Relaxed structures: P63/mmc Os(10-10) on Fd-3m Si(100)

6 cells of Os(10-10) on 5 of Si(100), with [1-210] along [01-3]; the film is strained by +4.9% and −0.5% in the plane and −1.3% along its normal. The learned potential PET-MAD placed the film on the substrate, for up to three pairs of terminations. DFT then relaxed up to 6 Å on each side of the interface, with the rest of the substrate held and the rest of the film rigid, and the same atoms of each slab alone.

The interface (H10Os60Si85), relaxed in r2SCAN+rVV10:
155
Lattice="3.8403 7.6806 0 -7.6806 3.8403 0 0 0 48" pbc="T T F"
H -1.918 1.659 6.957
H -5.758 5.5 6.957
H -1.918 5.5 6.957
H 1.923 5.5 6.957
H -1.918 9.34 6.957
H -5.766 3.691 8.107
H -1.926 3.691 8.107
H -5.766 7.531 8.107
H -1.926 7.531 8.107
H 1.915 7.531 8.107
Si -1.92 2.223 8.331
Si -5.761 6.063 8.331
Si -1.92 6.063 8.331
Si 1.92 6.063 8.331
Si -1.92 9.904 8.331
Si -0.001 1.895 9.622
Si -3.842 5.736 9.622
Si -0.001 5.736 9.622
Si -3.842 9.576 9.622
Si -0.001 9.576 9.622
Si -3.84 3.818 10.978
Si 0 3.818 10.978
Si -3.84 7.658 10.978
Si 0 7.658 10.978
Si -3.84 11.498 10.978
Si -5.761 3.842 12.334
Si -1.921 3.842 12.334
Si 1.92 3.842 12.334
Si -1.921 7.683 12.334
Si 1.92 7.683 12.334
Si -1.92 1.92 13.689
Si -5.76 5.76 13.689
Si -1.92 5.76 13.689
Si 1.92 5.76 13.689
Si -1.92 9.601 13.689
Si -3.84 1.92 15.046
Si 0 1.92 15.046
Si -3.84 5.76 15.046
Si 0 5.76 15.046
Si -3.84 9.601 15.046
Si 0 0 16.404
Si -3.84 3.84 16.404
Si 0 3.84 16.404
Si -3.84 7.681 16.404
Si 0 7.681 16.404
Si -5.76 3.84 17.762
Si -1.92 3.84 17.762
Si 1.92 3.84 17.762
Si -1.92 7.681 17.762
Si 1.92 7.681 17.762
Si -1.92 1.92 19.12
Si -5.76 5.76 19.12
Si -1.92 5.76 19.12
Si 1.92 5.76 19.12
Si -1.92 9.601 19.12
Si -3.84 1.92 20.477
Si 0 1.92 20.477
Si -3.84 5.76 20.477
Si 0 5.76 20.477
Si -3.84 9.601 20.477
Si 0 0 21.835
Si -3.84 3.84 21.835
Si 0 3.84 21.835
Si -3.84 7.681 21.835
Si 0 7.681 21.835
Si -5.76 3.84 23.193
Si -1.92 3.84 23.193
Si 1.92 3.84 23.193
Si -1.92 7.681 23.193
Si 1.92 7.681 23.193
Si -1.92 1.92 24.551
Si -5.76 5.76 24.551
Si -1.92 5.76 24.551
Si 1.92 5.76 24.551
Si -1.92 9.601 24.551
Si -3.891 2.087 25.853
Si 0.02 5.679 25.878
Si -3.809 9.473 25.899
Si 0.006 2.033 25.965
Si -3.851 5.739 25.981
Si -0.13 7.751 26.92
Si -3.766 11.479 27.052
Si -4.087 3.869 27.446
Si -3.789 7.601 27.428
Si 0.179 3.949 27.546
Si 1.841 7.622 27.996
Si -1.731 7.347 28.518
Si -6.167 3.804 28.883
Si -5.511 7.733 29.041
Si -2.585 3.224 29.161
Si -0.892 5.222 29.342
Si -1.574 9.407 29.682
Si -4.292 5.575 29.816
Si 1.191 6.366 29.817
Si -1.495 1.187 29.859
Os -7.341 4.04 31.047
Os -0.98 7.238 30.989
Os -3.53 2.078 31.105
Os -2.363 4.649 31.084
Os -6.091 6.563 31.115
Os -4.845 9.05 31.071
Os 0.232 4.927 31.799
Os -0.945 2.441 31.89
Os -4.86 4.305 31.889
Os -3.535 6.904 31.852
Os 1.565 7.542 31.886
Os -2.312 9.431 31.917
Os -2.926 3.364 33.413
Os -6.755 5.284 33.428
Os -1.632 5.945 33.4
Os -5.488 7.854 33.357
Os -0.361 8.471 33.418
Os -4.213 10.411 33.413
Os -4.199 5.618 34.144
Os 0.916 6.23 34.145
Os -1.624 1.153 34.162
Os -5.486 3.025 34.173
Os -0.36 3.708 34.157
Os -2.926 8.155 34.172
Os -3.558 2.087 35.742
Os -7.4 4.008 35.738
Os -2.282 4.652 35.738
Os -6.117 6.573 35.737
Os -1.002 7.202 35.739
Os -4.849 9.119 35.736
Os -1.001 2.406 36.492
Os -4.841 4.326 36.492
Os 0.279 4.966 36.492
Os -3.561 6.887 36.492
Os 1.559 7.527 36.492
Os -2.281 9.447 36.492
Os -2.921 3.369 38.088
Os -6.762 5.289 38.088
Os -1.641 5.929 38.088
Os -5.482 7.849 38.088
Os -0.361 8.489 38.088
Os -4.202 10.409 38.088
Os -1.64 1.129 38.858
Os -5.481 3.05 38.858
Os -0.36 3.69 38.858
Os -4.2 5.61 38.858
Os 0.92 6.25 38.858
Os -2.92 8.17 38.858
Os -3.566 2.089 40.412
Os -7.406 4.009 40.412
Os -2.286 4.649 40.412
Os -6.126 6.569 40.412
Os -1.005 7.209 40.412
Os -4.846 9.13 40.412
Os -1.004 2.411 41.035
Os -4.844 4.331 41.035
Os 0.277 4.971 41.035
Os -3.564 6.891 41.035
Os 1.557 7.532 41.035
Os -2.284 9.452 41.035

The strained slab of P63/mmc Os(10-10) alone (Os60), relaxed in r2SCAN+rVV10:
60
Lattice="3.8403 7.6806 0 -7.6806 3.8403 0 0 0 23.04" pbc="T T F"
Os -3.579 2.083 6.602
Os -7.419 4.003 6.602
Os -2.299 4.643 6.602
Os -6.139 6.563 6.602
Os -1.019 7.203 6.602
Os -4.859 9.123 6.602
Os -1.018 2.403 7.25
Os -4.859 4.323 7.25
Os 0.262 4.963 7.25
Os -3.579 6.883 7.25
Os 1.542 7.523 7.25
Os -2.299 9.443 7.25
Os -2.939 3.363 8.806
Os -6.779 5.283 8.806
Os -1.658 5.923 8.806
Os -5.499 7.843 8.806
Os -0.378 8.483 8.806
Os -4.219 10.403 8.806
Os -1.659 1.123 9.558
Os -5.499 3.043 9.558
Os -0.379 3.683 9.558
Os -4.219 5.603 9.558
Os 0.901 6.243 9.558
Os -2.939 8.163 9.558
Os -3.579 2.082 11.151
Os -7.419 4.002 11.151
Os -2.299 4.642 11.151
Os -6.139 6.562 11.151
Os -1.019 7.203 11.151
Os -4.859 9.123 11.151
Os -1.019 2.402 11.892
Os -4.859 4.322 11.892
Os 0.261 4.962 11.892
Os -3.579 6.882 11.892
Os 1.541 7.522 11.892
Os -2.299 9.442 11.892
Os -2.939 3.364 13.489
Os -6.78 5.284 13.489
Os -1.659 5.925 13.489
Os -5.5 7.845 13.489
Os -0.379 8.485 13.489
Os -4.22 10.405 13.489
Os -1.658 1.125 14.258
Os -5.499 3.045 14.258
Os -0.378 3.685 14.258
Os -4.218 5.605 14.258
Os 0.902 6.245 14.258
Os -2.938 8.165 14.258
Os -3.584 2.084 15.812
Os -7.424 4.005 15.812
Os -2.304 4.645 15.812
Os -6.144 6.565 15.812
Os -1.023 7.205 15.812
Os -4.864 9.125 15.812
Os -1.022 2.407 16.435
Os -4.862 4.327 16.435
Os 0.258 4.967 16.435
Os -3.582 6.887 16.435
Os 1.539 7.527 16.435
Os -2.302 9.447 16.435
